Relaxed structures: ZrO

The amount of Sb in ZrO was varied, by putting it in place of one Zr atom (6-fold site) in cells of 36, 18 and 12 atoms. In each cell the atoms and the lattice relaxed.

ZrO (P-62m), relaxed in LDA (Quantum ESPRESSO):
{"group": "P-62m", "cell": {"a": 5.218, "c": 3.135}, "sites": [["O", "3f", 0, 0.4067, 0], ["Zr", "1a", 0, 0, 0], ["Zr", "2d", "1/3", "2/3", 0.5]]}

ZrO (P-62m), relaxed in r2SCAN+SOC (our DFT code):
{"group": "P-62m", "cell": {"a": 5.283, "c": 3.194}, "sites": [["O", "3f", 0, 0.4058, 0], ["Zr", "1a", 0, 0, 0], ["Zr", "2d", "1/3", "2/3", 0.5]]}

Sb substituting for Zr (6-fold site) in ZrO (P-62m), 5.56% Sb, relaxed in r2SCAN (our DFT code):
{"group": "R3", "cell": {"a": 9.176, "c": 19.418}, "sites": [["O", "9b", 0.0622, 0.1974, 0.3324], ["O", "9b", 0.0647, 0.1999, 0.1675], ["O", "9b", 0.0651, 0.1991, 0.5018], ["O", "9b", 0.0663, 0.2006, 0.6657], ["O", "9b", 0.0663, 0.2069, 0.8241], ["O", "9b", 0.0685, 0.2087, 0.0085], ["Sb", "3a", 0, 0, 0.9163], ["Zr", "3a", 0, 0, 0.0856], ["Zr", "3a", 0, 0, 0.25], ["Zr", "3a", 0, 0, 0.4174], ["Zr", "3a", 0, 0, 0.5836], ["Zr", "3a", 0, 0, 0.7469], ["Zr", "9b", 0, 0.6687, 0.3346], ["Zr", "9b", 0, 0.6659, 0.4988], ["Zr", "9b", 0.0016, 0.3374, 0.5833], ["Zr", "9b", 0.004, 0.3371, 0.0834]]}

Sb substituting for Zr (6-fold site) in ZrO (P-62m), 5.56% Sb, relaxed in PBEsol (our DFT code):
{"group": "R3", "cell": {"a": 9.128, "c": 19.193}, "sites": [["O", "9b", 0.0619, 0.1971, 0.3325], ["O", "9b", 0.0641, 0.1983, 0.5017], ["O", "9b", 0.0644, 0.1997, 0.1673], ["O", "9b", 0.0652, 0.2, 0.6659], ["O", "9b", 0.066, 0.2069, 0.8246], ["O", "9b", 0.0684, 0.2084, 0.008], ["Sb", "3a", 0, 0, 0.9164], ["Zr", "3a", 0, 0, 0.0854], ["Zr", "3a", 0, 0, 0.2499], ["Zr", "3a", 0, 0, 0.4172], ["Zr", "3a", 0, 0, 0.5836], ["Zr", "3a", 0, 0, 0.7472], ["Zr", "9b", 0.0003, 0.6672, 0.8326], ["Zr", "9b", 0.0004, 0.6684, 0.3342], ["Zr", "9b", 0.0013, 0.3366, 0.5833], ["Zr", "9b", 0.0043, 0.3373, 0.0834]]}

Sb substituting for Zr (6-fold site) in ZrO (P-62m), 5.56% Sb, relaxed in r2SCAN+SOC (our DFT code):
{"group": "R3", "cell": {"a": 9.176, "c": 19.428}, "sites": [["O", "9b", 0.0622, 0.1973, 0.3324], ["O", "9b", 0.0646, 0.1997, 0.1675], ["O", "9b", 0.0653, 0.1992, 0.5018], ["O", "9b", 0.0662, 0.2006, 0.6656], ["O", "9b", 0.0664, 0.2071, 0.824], ["O", "9b", 0.0686, 0.2088, 0.0086], ["Sb", "3a", 0, 0, 0.9163], ["Zr", "3a", 0, 0, 0.0855], ["Zr", "3a", 0, 0, 0.2501], ["Zr", "3a", 0, 0, 0.4174], ["Zr", "3a", 0, 0, 0.5835], ["Zr", "3a", 0, 0, 0.7469], ["Zr", "9b", 0.001, 0.6675, 0.8321], ["Zr", "9b", 0.0017, 0.3375, 0.5834], ["Zr", "9b", 0.0021, 0.6667, 0.0013], ["Zr", "9b", 0.0039, 0.337, 0.0834]]}

Sb substituting for Zr (6-fold site) in ZrO (P-62m), 5.56% Sb, relaxed in HSE06 (our DFT code):
{"group": "R3", "cell": {"a": 9.139, "c": 19.314}, "sites": [["O", "9b", 0.0624, 0.1974, 0.6658], ["O", "9b", 0.0647, 0.1997, 0.5008], ["O", "9b", 0.0651, 0.1991, 0.8351], ["O", "9b", 0.0661, 0.2003, 0.999], ["O", "9b", 0.0665, 0.2074, 0.1576], ["O", "9b", 0.0687, 0.2091, 0.3417], ["Sb", "3a", 0, 0, 0.2498], ["Zr", "3a", 0, 0, 0.0805], ["Zr", "3a", 0, 0, 0.4186], ["Zr", "3a", 0, 0, 0.5834], ["Zr", "3a", 0, 0, 0.7507], ["Zr", "3a", 0, 0, 0.9168], ["Zr", "9b", 0, 0.6659, 0.832], ["Zr", "9b", 0.0001, 0.6685, 0.668], ["Zr", "9b", 0.0011, 0.337, 0.9167], ["Zr", "9b", 0.0036, 0.3367, 0.4168]]}

Sb substituting for Zr (6-fold site) in ZrO (P-62m), 11.1% Sb, relaxed in r2SCAN (our DFT code):
{"group": "R3", "cell": {"a": 9.185, "c": 9.927}, "sites": [["O", "9b", 0.1919, 0.4598, 0.6426], ["O", "9b", 0.1943, 0.4544, 0.0242], ["O", "9b", 0.199, 0.4639, 0.333], ["Sb", "3a", 0, 0, 0.168], ["Zr", "3a", 0, 0, 0.5061], ["Zr", "3a", 0, 0, 0.8256], ["Zr", "9b", 0.0039, 0.6688, 0.6668], ["Zr", "9b", 0.0097, 0.3401, 0.8336]]}

Sb substituting for Zr (6-fold site) in ZrO (P-62m), 11.1% Sb, relaxed in PBEsol (our DFT code):
{"group": "R3", "cell": {"a": 9.139, "c": 9.788}, "sites": [["O", "9b", 0.1918, 0.4595, 0.9778], ["O", "9b", 0.1943, 0.4558, 0.3559], ["O", "9b", 0.1984, 0.4645, 0.6663], ["Sb", "3a", 0, 0, 0.5008], ["Zr", "3a", 0, 0, 0.1597], ["Zr", "3a", 0, 0, 0.8391], ["Zr", "9b", 0.0026, 0.6681, 0], ["Zr", "9b", 0.0093, 0.34, 0.1668]]}

Sb substituting for Zr (6-fold site) in ZrO (P-62m), 11.1% Sb, relaxed in r2SCAN+SOC (our DFT code):
{"group": "R3", "cell": {"a": 9.186, "c": 9.928}, "sites": [["O", "9b", 0.1919, 0.4596, 0.9757], ["O", "9b", 0.1942, 0.4541, 0.3577], ["O", "9b", 0.199, 0.4639, 0.6663], ["Sb", "3a", 0, 0, 0.5014], ["Zr", "3a", 0, 0, 0.1589], ["Zr", "3a", 0, 0, 0.8394], ["Zr", "9b", 0.0039, 0.6688, 0.0001], ["Zr", "9b", 0.0098, 0.3401, 0.167]]}

Sb substituting for Zr (6-fold site) in ZrO (P-62m), 11.1% Sb, relaxed in HSE06 (our DFT code):
{"group": "R3", "cell": {"a": 9.15, "c": 9.87}, "sites": [["O", "9b", 0.192, 0.4594, 0.9763], ["O", "9b", 0.1942, 0.4543, 0.3572], ["O", "9b", 0.1992, 0.464, 0.6664], ["Sb", "3a", 0, 0, 0.5012], ["Zr", "3a", 0, 0, 0.1592], ["Zr", "3a", 0, 0, 0.8393], ["Zr", "9b", 0.0037, 0.6685, 0], ["Zr", "9b", 0.0087, 0.3392, 0.1669]]}

Sb substituting for Zr (6-fold site) in ZrO (P-62m), 16.7% Sb, relaxed in r2SCAN (our DFT code):
{"group": "P-6", "cell": {"a": 5.271, "c": 6.927}, "sites": [["O", "6l", 0.0692, 0.347, 0.2808], ["Sb", "1a", 0, 0, 0], ["Zr", "1b", 0, 0, 0.5], ["Zr", "1c", "1/3", "2/3", 0], ["Zr", "1d", "1/3", "2/3", 0.5], ["Zr", "2i", "2/3", "1/3", 0.2806]]}

Sb substituting for Zr (6-fold site) in ZrO (P-62m), 16.7% Sb, relaxed in PBEsol (our DFT code):
{"group": "P-6", "cell": {"a": 5.269, "c": 6.695}, "sites": [["O", "6l", 0.0702, 0.3479, 0.2751], ["Sb", "1a", 0, 0, 0], ["Zr", "1b", 0, 0, 0.5], ["Zr", "1c", "1/3", "2/3", 0], ["Zr", "1d", "1/3", "2/3", 0.5], ["Zr", "2i", "2/3", "1/3", 0.268]]}

Sb substituting for Zr (6-fold site) in ZrO (P-62m), 16.7% Sb, relaxed in LDA (Quantum ESPRESSO):
{"group": "P-6", "cell": {"a": 5.24, "c": 6.612}, "sites": [["O", "6l", 0.0706, 0.3482, 0.274], ["Sb", "1a", 0, 0, 0], ["Zr", "1b", 0, 0, 0.5], ["Zr", "1c", "1/3", "2/3", 0], ["Zr", "1d", "1/3", "2/3", 0.5], ["Zr", "2i", "2/3", "1/3", 0.2655]]}

Sb substituting for Zr (6-fold site) in ZrO (P-62m), 16.7% Sb, relaxed in r2SCAN+SOC (our DFT code):
{"group": "P-6", "cell": {"a": 5.27, "c": 6.934}, "sites": [["O", "6l", 0.0692, 0.3471, 0.281], ["Sb", "1a", 0, 0, 0], ["Zr", "1b", 0, 0, 0.5], ["Zr", "1c", "1/3", "2/3", 0], ["Zr", "1d", "1/3", "2/3", 0.5], ["Zr", "2i", "2/3", "1/3", 0.2811]]}

Sb substituting for Zr (6-fold site) in ZrO (P-62m), 16.7% Sb, relaxed in HISS (our DFT code):
{"group": "P-6", "cell": {"a": 5.217, "c": 6.982}, "sites": [["O", "6l", 0.0698, 0.3464, 0.2828], ["Sb", "1a", 0, 0, 0], ["Zr", "1b", 0, 0, 0.5], ["Zr", "1c", "1/3", "2/3", 0], ["Zr", "1d", "1/3", "2/3", 0.5], ["Zr", "2i", "2/3", "1/3", 0.2869]]}

Sb substituting for Zr (6-fold site) in ZrO (P-62m), 16.7% Sb, relaxed in HSE06 (our DFT code):
{"group": "P-6", "cell": {"a": 5.239, "c": 6.937}, "sites": [["O", "6l", 0.0692, 0.3468, 0.2814], ["Sb", "1a", 0, 0, 0], ["Zr", "1b", 0, 0, 0.5], ["Zr", "1c", "1/3", "2/3", 0], ["Zr", "1d", "1/3", "2/3", 0.5], ["Zr", "2i", "2/3", "1/3", 0.2834]]}
